Relaxed structures: TaNb4Se2S2

One point defect at a time was put into TaNb4Se2S2: Se vacancy; Ta-on-Se antisite; S interstitial. The perfect cell has 27 atoms. Its lattice was held, and the atoms relaxed.

A neutral Se vacancy in TaNb4Se2S2 (C2/m), 27-atom cell, relaxed in r2SCAN:
26
Lattice="-6.8648 -5.0682 -0.0025 6.8648 -5.0682 0.0025 0.3337 5.0682 6.9921" pbc="T T T"
Ta -0.045 -6.758 0.028
Nb -2.256 -5.045 0.437
Nb 4.609 -3.402 0.44
Nb -2.237 -1.689 0.534
S 2.296 -6.758 1.422
S -4.568 -5.066 1.438
S 2.297 -3.381 1.441
Nb 0.564 -5.112 2.249
Nb -6.301 -3.335 2.247
Nb 0.536 -1.689 2.231
Se -1.52 -3.475 2.441
Se -1.52 0.096 2.441
Se 1.87 -5.06 4.554
Se 1.833 -1.689 4.551
Se 1.87 1.681 4.554
Nb -0.223 -3.388 4.727
Nb -0.222 0.009 4.727
Nb 6.677 -1.689 4.767
S -1.948 -1.689 5.573
S 4.903 -0.036 5.575
S -1.962 1.725 5.572
Nb 2.568 -3.372 6.504
Nb -4.274 -1.689 6.513
Nb 2.568 -0.007 6.504
Ta 0.336 -5.071 6.982
Ta 0.336 1.692 6.982

A neutral Se vacancy in TaNb4Se2S2 (C2/m), 27-atom cell, relaxed in PBEsol:
26
Lattice="-6.8056 -5.0024 0.006 6.8056 -5.0024 -0.006 0.3222 5.0024 6.9407" pbc="T T T"
Ta -0.043 -6.67 0.028
Nb -2.24 -4.982 0.442
Nb 4.566 -3.355 0.436
Nb -2.222 -1.667 0.54
S 2.275 -6.67 1.421
S -4.531 -5 1.435
S 2.275 -3.337 1.429
Nb 0.573 -5.033 2.235
Nb -6.233 -3.304 2.241
Nb 0.538 -1.667 2.218
Se -1.518 -3.423 2.432
Se -1.518 0.088 2.432
Se 1.855 -4.992 4.513
Se 1.822 -1.667 4.507
Se 1.855 1.657 4.513
Nb -0.24 -3.339 4.697
Nb 6.606 -1.667 4.723
Nb -0.24 0.004 4.697
S -1.945 -1.667 5.529
S 4.851 -0.032 5.525
S -1.955 1.699 5.531
Nb 2.542 -3.322 6.444
Nb 2.542 -0.012 6.444
Nb -4.245 -1.667 6.456
Ta 0.324 -5.003 6.933
Ta 0.324 1.668 6.933

A neutral Ta-on-Se antisite in TaNb4Se2S2 (C2/m), 27-atom cell, relaxed in r2SCAN:
27
Lattice="-6.8648 -5.0682 -0.0025 6.8648 -5.0682 0.0025 0.3337 5.0682 6.9921" pbc="T T T"
Ta 0.005 -10.102 0.024
Ta 0.005 -3.413 0.024
Nb -2.26 -5.121 0.47
Nb 4.605 -3.326 0.472
Nb -2.233 -1.689 0.528
S 2.299 -6.758 1.398
S -4.597 -5.089 1.39
S 2.267 -3.358 1.393
Nb 0.533 -1.689 2.241
Nb 0.536 -5.146 2.256
Nb -6.329 -3.301 2.254
Se -1.533 -3.427 2.446
Se -1.533 0.048 2.446
Ta -1.686 -6.758 2.608
Se 1.89 -5.052 4.531
Se 1.919 -1.689 4.502
Se 1.89 1.673 4.531
Nb -0.209 -3.365 4.747
Nb -0.209 -0.014 4.747
Nb 6.711 -1.689 4.836
S -1.966 -1.689 5.54
S 4.941 -0.035 5.567
S -1.924 1.724 5.565
Nb 2.583 -3.371 6.486
Nb -4.301 -1.689 6.466
Nb 2.583 -0.008 6.486
Ta 0.351 -1.689 6.944

A neutral Ta-on-Se antisite in TaNb4Se2S2 (C2/m), 27-atom cell, relaxed in PBEsol:
27
Lattice="-6.8056 -5.0024 0.006 6.8056 -5.0024 -0.006 0.3222 5.0024 6.9407" pbc="T T T"
Ta 0.002 -9.975 0.025
Ta 0.002 -3.364 0.025
Nb -2.244 -5.049 0.475
Nb 4.562 -3.288 0.469
Nb -2.219 -1.667 0.534
S 2.277 -6.67 1.393
S -4.557 -5.022 1.391
S 2.248 -3.315 1.385
Nb 0.545 -5.069 2.241
Nb -6.26 -3.268 2.247
Nb 0.54 -1.667 2.228
Se -1.534 -3.385 2.436
Se -1.534 0.05 2.436
Ta -1.703 -6.67 2.607
Se 1.885 -4.985 4.487
Se 1.899 -1.667 4.468
Se 1.885 1.65 4.487
Nb -0.226 -3.328 4.713
Nb -0.226 -0.007 4.713
Nb 6.64 -1.667 4.778
S -1.955 -1.667 5.493
S 4.888 -0.033 5.513
S -1.918 1.701 5.519
Nb 2.56 -3.329 6.425
Nb -4.263 -1.667 6.413
Nb 2.56 -0.006 6.425
Ta 0.333 -1.667 6.903

A neutral S interstitial in TaNb4Se2S2 (C2/m), 27-atom cell, relaxed in r2SCAN:
28
Lattice="-6.8648 -5.0682 -0.0025 6.8648 -5.0682 0.0025 0.3337 5.0682 6.9921" pbc="T T T"
Ta 0.073 -0.023 0.052
Nb -2.233 -5.091 0.478
Nb 4.641 -3.379 0.513
Nb -2.223 -1.735 0.511
S 2.288 -6.752 1.375
S -4.552 -5.091 1.399
S 2.288 -3.43 1.375
Nb -6.277 -3.409 2.217
Nb 0.588 -1.704 2.219
Nb 0.592 -5.091 2.254
Se -1.463 -6.778 2.4
Se -1.463 -3.404 2.4
Se -1.518 -0.023 2.444
S 3.609 -0.023 4.091
Se 1.869 -5.091 4.54
Se 1.657 -1.823 4.567
Se 1.657 1.777 4.567
Nb -0.303 -0.023 4.735
Nb -0.29 -3.482 4.768
Nb 6.575 -1.632 4.771
S -1.982 -1.723 5.547
S -1.982 1.677 5.547
S 5.04 -0.023 5.796
Nb 2.578 -0.023 6.352
Nb 2.579 -3.382 6.461
Nb -4.286 -1.732 6.458
Ta 0.32 -1.712 6.988
Ta 0.32 1.667 6.988

A neutral S interstitial in TaNb4Se2S2 (C2/m), 27-atom cell, relaxed in PBEsol:
28
Lattice="-6.8056 -5.0024 0.006 6.8056 -5.0024 -0.006 0.3222 5.0024 6.9407" pbc="T T T"
Ta 0.061 -0.022 0.055
Nb -2.222 -5.025 0.492
Nb 4.588 -3.336 0.517
Nb -2.217 -1.711 0.523
S 2.265 -6.67 1.371
S -4.519 -5.025 1.404
S 2.265 -3.38 1.371
Nb 0.596 -5.025 2.233
Nb -6.216 -3.358 2.217
Nb 0.59 -1.689 2.211
Se -1.468 -6.684 2.395
Se -1.468 -3.365 2.395
Se -1.517 -0.022 2.431
S 3.564 -0.022 3.989
Se 1.848 -5.025 4.502
Se 1.669 -1.786 4.527
Se 1.669 1.741 4.527
Nb -0.3 -3.42 4.733
Nb 6.506 -1.627 4.727
Nb -0.308 -0.022 4.702
S -1.971 -1.699 5.508
S -1.971 1.654 5.508
S 4.985 -0.022 5.739
Nb 2.56 -0.022 6.297
Nb 2.551 -3.344 6.403
Nb -4.254 -1.704 6.409
Ta 0.31 -1.692 6.937
Ta 0.31 1.647 6.937
